Relaxed crystal structures

CdZn4Se4S (R3m), relaxed in HSE06:
{"group": "R3m", "cell": {"a": 4.057, "c": 49.756}, "sites": [["Cd", "3a", 0, 0, 0], ["Zn", "3a", 0, 0, 0.2017], ["Zn", "3a", 0, 0, 0.4032], ["Zn", "3a", 0, 0, 0.6009], ["Zn", "3a", 0, 0, 0.8024], ["Se", "3a", 0, 0, 0.0534], ["Se", "3a", 0, 0, 0.2512], ["Se", "3a", 0, 0, 0.4527], ["Se", "3a", 0, 0, 0.852], ["S", "3a", 0, 0, 0.648]]}
